Relaxed surfaces of PtIr3Sn4 (P63/mmc)

Miller indices refer to the conventional cell with roughly a = 8.0 Å, c = 5.5 Å. A slab's termination, or an adsorbate's site, needn't be the most stable one. Unless it was free, the lattice is the bulk crystal's, which may come from another functional.

A (10-10) slab (12 Ir, 4 Pt and 16 Sn atoms), relaxed in RPBE with the first 16 atoms held:
32
Lattice="5.6501 0 0 0 8.1985 0 0 0 27.3666" pbc="T T F"
Sn 4.238 0 6.22
Sn 4.238 4.099 6.254
Ir 0.054 2.043 7.14
Ir 2.771 2.043 7.14
Ir 0.054 6.156 7.14
Ir 2.771 6.156 7.14
Sn 1.413 4.099 8.244
Sn 1.413 0 8.309
Sn 4.238 1.998 9.43
Sn 4.238 6.2 9.43
Ir 0 0 10.643
Ir 2.825 0 10.643
Pt 0 4.099 10.643
Pt 2.825 4.099 10.643
Sn 1.413 1.998 11.856
Sn 1.413 6.2 11.856
Sn 4.238 0 13.018
Sn 4.238 4.099 13.069
Ir 0.011 2.056 14.193
Ir 2.814 2.056 14.193
Ir 0.011 6.142 14.193
Ir 2.814 6.142 14.193
Sn 1.413 0 15.34
Sn 1.413 4.099 15.466
Sn 4.238 2.048 16.514
Sn 4.238 6.15 16.514
Pt 2.834 0 17.736
Pt 5.642 0 17.736
Ir 2.911 4.099 17.743
Ir 5.564 4.099 17.743
Sn 1.413 2.132 18.758
Sn 1.413 6.067 18.758

A (10-10) slab (12 Ir, 4 Pt and 16 Sn atoms), relaxed in RPBE with the first 16 atoms held:
32
Lattice="5.6501 0 0 0 8.1985 0 0 0 27.3666" pbc="T T F"
Sn 1.413 2.143 6.139
Sn 1.413 6.056 6.139
Pt 2.829 0 7.134
Pt 5.646 0 7.134
Ir 2.901 4.099 7.181
Ir 5.574 4.099 7.181
Sn 4.238 2.036 8.351
Sn 4.238 6.163 8.351
Sn 1.413 0 9.549
Sn 1.413 4.099 9.49
Ir 0 2.05 10.673
Ir 2.825 2.05 10.673
Ir 0 6.149 10.673
Ir 2.825 6.149 10.673
Sn 4.238 4.099 11.797
Sn 4.238 0 11.856
Sn 1.413 1.982 13.016
Sn 1.413 6.217 13.016
Ir 2.855 0 14.223
Ir 5.62 0 14.223
Pt 2.83 4.099 14.218
Pt 5.645 4.099 14.218
Sn 4.238 2.009 15.528
Sn 4.238 6.19 15.528
Sn 1.413 0 16.552
Sn 1.413 4.099 16.626
Ir 0.068 2.042 17.783
Ir 2.757 2.042 17.783
Ir 0.068 6.156 17.783
Ir 2.757 6.156 17.783
Sn 4.238 0 18.691
Sn 4.238 4.099 18.66

A (10-10) slab with H added as an adsorbate (1 H, 24 Ir, 8 Pt and 32 Sn atoms), relaxed in RPBE with the first 32 atoms held:
65
Lattice="5.6501 8.1985 0 -5.6501 8.1985 0 0 0 27.3666" pbc="T T F"
Sn 1.413 2.143 6.139
Sn 1.413 6.056 6.139
Sn 1.413 10.341 6.139
Sn 1.413 14.254 6.139
Pt -2.821 8.198 7.134
Pt -0.004 8.198 7.134
Pt 2.829 8.198 7.134
Pt 5.646 8.198 7.134
Ir -2.749 4.099 7.181
Ir -0.076 4.099 7.181
Ir -2.749 12.298 7.181
Ir -0.076 12.298 7.181
Sn -1.413 6.163 8.351
Sn 4.238 6.163 8.351
Sn -1.413 10.234 8.351
Sn 4.238 10.234 8.351
Sn 1.413 4.099 9.49
Sn -4.238 8.198 9.549
Sn 1.413 8.198 9.549
Sn 1.413 12.298 9.49
Ir 0 2.05 10.673
Ir -2.825 6.149 10.673
Ir 0 6.149 10.673
Ir 2.825 6.149 10.673
Ir -2.825 10.248 10.673
Ir 0 10.248 10.673
Ir 2.825 10.248 10.673
Ir 0 14.347 10.673
Sn -1.413 4.099 11.797
Sn -1.413 12.298 11.797
Sn -1.413 8.198 11.856
Sn 4.238 8.198 11.856
Sn -4.238 6.216 13.009
Sn 1.413 6.215 13.006
Sn -4.238 10.197 13.011
Sn 1.413 10.18 13.012
Pt -2.822 4.1 14.21
Pt -0.004 4.112 14.222
Pt 2.829 4.112 14.222
Ir -2.802 8.205 14.213
Ir -0.024 8.192 14.225
Ir 2.849 8.192 14.225
Ir 5.627 8.205 14.213
Pt -0.003 12.299 14.21
Sn -1.414 6.196 15.504
Sn 4.239 6.196 15.504
Sn -1.41 10.208 15.513
Sn 4.235 10.208 15.513
Sn 1.413 4.158 16.643
Sn 1.413 8.144 16.568
Sn -4.238 8.192 16.555
Sn 1.413 12.303 16.628
Ir 0.071 2.063 17.756
Ir -2.863 6.155 17.75
Ir 0.07 10.222 17.76
Ir 2.755 10.222 17.76
Ir -2.896 10.262 17.756
Ir 0.038 14.353 17.75
Ir 0.003 6.156 17.888
Ir 2.822 6.156 17.888
Sn -1.451 4.068 18.699
Sn -1.456 8.232 18.723
Sn 4.281 8.232 18.723
Sn -1.374 12.266 18.699
H 1.413 6.208 18.953

A (10-10) slab with H added as an adsorbate (1 H, 24 Ir, 8 Pt and 32 Sn atoms), relaxed in RPBE with the first 32 atoms held:
65
Lattice="5.6501 8.1985 0 -5.6501 8.1985 0 0 0 27.3666" pbc="T T F"
Sn -1.413 8.198 6.22
Sn 4.238 8.198 6.22
Sn -1.413 4.099 6.254
Sn -1.413 12.298 6.254
Ir 0.054 2.043 7.14
Ir -2.879 6.156 7.14
Ir 0.054 6.156 7.14
Ir 2.771 6.156 7.14
Ir -2.879 10.241 7.14
Ir 0.054 10.241 7.14
Ir 2.771 10.241 7.14
Ir 0.054 14.354 7.14
Sn 1.413 4.099 8.244
Sn 1.413 12.298 8.244
Sn -4.238 8.198 8.309
Sn 1.413 8.198 8.309
Sn -1.413 6.2 9.43
Sn 4.238 6.2 9.43
Sn -1.413 10.197 9.43
Sn 4.238 10.197 9.43
Ir 0 0 10.643
Pt -2.825 4.099 10.643
Pt 0 4.099 10.643
Pt 2.825 4.099 10.643
Ir -2.825 8.198 10.643
Ir 0 8.198 10.643
Ir 2.825 8.198 10.643
Pt 0 12.298 10.643
Sn -4.238 6.2 11.856
Sn 1.413 6.2 11.856
Sn -4.238 10.197 11.856
Sn 1.413 10.197 11.856
Sn -1.413 8.188 13.016
Sn 4.238 8.209 13.016
Sn -1.413 4.099 13.06
Sn -1.413 12.298 13.064
Ir 0.009 2.066 14.195
Ir -2.834 6.133 14.195
Ir 0.009 6.133 14.195
Ir 2.82 6.147 14.186
Ir -2.83 10.25 14.186
Ir 0.005 10.25 14.186
Ir 2.816 10.264 14.195
Ir 0.005 14.345 14.186
Sn -4.238 8.198 15.334
Sn 1.413 8.198 15.334
Sn 1.419 4.099 15.447
Sn 1.406 12.298 15.447
Sn -1.413 2.103 16.521
Sn -1.413 6.095 16.521
Sn 4.238 6.154 16.513
Sn -1.413 10.243 16.513
Pt -0.013 0.027 17.718
Pt -2.812 8.172 17.718
Pt -0.013 8.172 17.718
Pt 2.838 8.225 17.718
Ir -2.759 12.298 17.713
Ir -0.066 12.298 17.713
Ir -2.801 4.099 17.842
Ir -0.025 4.099 17.842
Sn 1.47 6.1 18.789
Sn -4.18 10.297 18.789
Sn 1.355 10.297 18.789
Sn 1.355 14.299 18.789
H -1.413 4.099 18.942

A (10-10) slab with S added as an adsorbate (24 Ir, 8 Pt, 1 S and 32 Sn atoms), relaxed in RPBE with the first 32 atoms held:
65
Lattice="5.6501 8.1985 0 -5.6501 8.1985 0 0 0 27.3666" pbc="T T F"
Sn 1.413 2.143 6.139
Sn 1.413 6.056 6.139
Sn 1.413 10.341 6.139
Sn 1.413 14.254 6.139
Pt -2.821 8.198 7.134
Pt -0.004 8.198 7.134
Pt 2.829 8.198 7.134
Pt 5.646 8.198 7.134
Ir -2.749 4.099 7.181
Ir -0.076 4.099 7.181
Ir -2.749 12.298 7.181
Ir -0.076 12.298 7.181
Sn -1.413 6.163 8.351
Sn 4.238 6.163 8.351
Sn -1.413 10.234 8.351
Sn 4.238 10.234 8.351
Sn 1.413 4.099 9.49
Sn -4.238 8.198 9.549
Sn 1.413 8.198 9.549
Sn 1.413 12.298 9.49
Ir 0 2.05 10.673
Ir -2.825 6.149 10.673
Ir 0 6.149 10.673
Ir 2.825 6.149 10.673
Ir -2.825 10.248 10.673
Ir 0 10.248 10.673
Ir 2.825 10.248 10.673
Ir 0 14.347 10.673
Sn -1.413 4.099 11.797
Sn -1.413 12.298 11.797
Sn -1.413 8.198 11.856
Sn 4.238 8.198 11.856
Sn -4.238 6.22 13.004
Sn 1.413 6.222 12.995
Sn -4.238 10.21 13.012
Sn 1.413 10.185 13.016
Pt -2.822 4.113 14.209
Pt -0.002 4.138 14.221
Pt 2.827 4.138 14.221
Ir -2.808 8.207 14.209
Ir -0.016 8.185 14.225
Ir 2.841 8.185 14.225
Ir 5.633 8.207 14.209
Pt -0.003 12.312 14.209
Sn -1.407 6.21 15.518
Sn 4.232 6.21 15.518
Sn -1.412 10.214 15.483
Sn 4.237 10.214 15.483
Sn -4.238 8.192 16.548
Sn 1.413 4.229 16.646
Sn 1.413 8.118 16.578
Sn 1.413 12.328 16.621
Ir 0.085 2.117 17.711
Ir 0.08 10.206 17.717
Ir 2.745 10.206 17.717
Ir -2.91 10.316 17.711
Ir -2.851 6.167 17.762
Ir 0.026 14.365 17.762
Ir -0.008 6.18 18.061
Ir 2.834 6.18 18.061
Sn -1.508 4.04 18.697
Sn -1.528 8.297 18.719
Sn 4.353 8.297 18.719
Sn -1.317 12.238 18.697
S 1.413 6.202 19.818

A (10-10) slab with S added as an adsorbate (24 Ir, 8 Pt, 1 S and 32 Sn atoms), relaxed in RPBE with the first 32 atoms held:
65
Lattice="5.6501 8.1985 0 -5.6501 8.1985 0 0 0 27.3666" pbc="T T F"
Sn -1.413 8.198 6.22
Sn 4.238 8.198 6.22
Sn -1.413 4.099 6.254
Sn -1.413 12.298 6.254
Ir 0.054 2.043 7.14
Ir -2.879 6.156 7.14
Ir 0.054 6.156 7.14
Ir 2.771 6.156 7.14
Ir -2.879 10.241 7.14
Ir 0.054 10.241 7.14
Ir 2.771 10.241 7.14
Ir 0.054 14.354 7.14
Sn 1.413 4.099 8.244
Sn 1.413 12.298 8.244
Sn -4.238 8.198 8.309
Sn 1.413 8.198 8.309
Sn -1.413 6.2 9.43
Sn 4.238 6.2 9.43
Sn -1.413 10.197 9.43
Sn 4.238 10.197 9.43
Ir 0 0 10.643
Pt -2.825 4.099 10.643
Pt 0 4.099 10.643
Pt 2.825 4.099 10.643
Ir -2.825 8.198 10.643
Ir 0 8.198 10.643
Ir 2.825 8.198 10.643
Pt 0 12.298 10.643
Sn -4.238 6.2 11.856
Sn 1.413 6.2 11.856
Sn -4.238 10.197 11.856
Sn 1.413 10.197 11.856
Sn -1.413 4.099 13.042
Sn -1.413 8.183 13.024
Sn 4.238 8.214 13.024
Sn -1.413 12.298 13.061
Ir 0.005 2.083 14.19
Ir -2.83 6.115 14.19
Ir 0.005 6.115 14.19
Ir 2.82 6.142 14.183
Ir -2.83 10.255 14.183
Ir 0.005 10.255 14.183
Ir 2.82 10.282 14.19
Ir 0.005 14.34 14.183
Sn -4.238 8.198 15.307
Sn 1.413 8.198 15.307
Sn 1.411 4.099 15.473
Sn 1.414 12.298 15.473
Sn -1.413 2.165 16.529
Sn -1.413 6.033 16.529
Sn 4.238 6.163 16.503
Sn -1.413 10.234 16.503
Pt -0.016 0.078 17.673
Pt -2.809 8.12 17.673
Pt -0.016 8.12 17.673
Pt 2.842 8.277 17.673
Ir -2.75 12.298 17.725
Ir -0.075 12.298 17.725
Ir 0.001 4.099 17.994
Ir 2.824 12.298 17.994
Sn 1.573 6.147 18.821
Sn -4.077 10.25 18.821
Sn 1.252 10.25 18.821
Sn 1.252 14.345 18.821
S -1.413 4.099 19.768
